Relaxed structures from a DFT study of the gas-phase oxidative addition Ir(Me-amd)(CO) + HCl → IrH(Me-amd)Cl(CO); Me-amd: N,N'-dimethylacetamidinate

They can include metastable forms and fragments. Learned potentials proposed many of the starting structures.

A free molecule (5 C, 9 H, 1 Ir, 2 N and 1 O atoms, singlet), relaxed in ωB97X-D3(BJ):
18
pbc="F F F"
Ir -1.557 1.103 0.901
C -1.546 -2.164 -0.038
H -1.404 -2.57 -1.056
H -1.008 -2.823 0.67
H -2.617 -2.233 0.195
N -1.124 -0.787 0.061
C 0.086 -0.372 -0.275
C 1.166 -1.237 -0.851
H 1.502 -1.964 -0.095
H 2.031 -0.649 -1.182
H 0.774 -1.804 -1.708
N 0.183 0.926 -0.006
C 1.345 1.77 0.036
H 1.746 1.856 1.061
H 1.079 2.78 -0.312
H 2.14 1.383 -0.62
C -1.468 2.842 1.45
O -1.329 3.944 1.767

The reactants' complex (5 C, 1 Cl, 10 H, 1 Ir, 2 N and 1 O atoms, singlet), relaxed in ωB97X-D3(BJ):
20
pbc="F F F"
Ir -1.217 1.073 0.623
C -1.292 -1.95 -0.87
H -0.938 -2.234 -1.879
H -1.054 -2.784 -0.182
H -2.387 -1.87 -0.92
N -0.747 -0.691 -0.432
C 0.556 -0.448 -0.328
C 1.63 -1.409 -0.747
H 1.623 -2.285 -0.079
H 2.628 -0.955 -0.715
H 1.435 -1.769 -1.768
N 0.734 0.746 0.215
C 1.959 1.369 0.634
H 2.106 1.275 1.725
H 1.928 2.444 0.394
H 2.836 0.935 0.129
C -1.15 2.661 1.516
O -1.057 3.667 2.08
Cl -3.564 0.834 0.836
H -4.03 1.39 -0.232
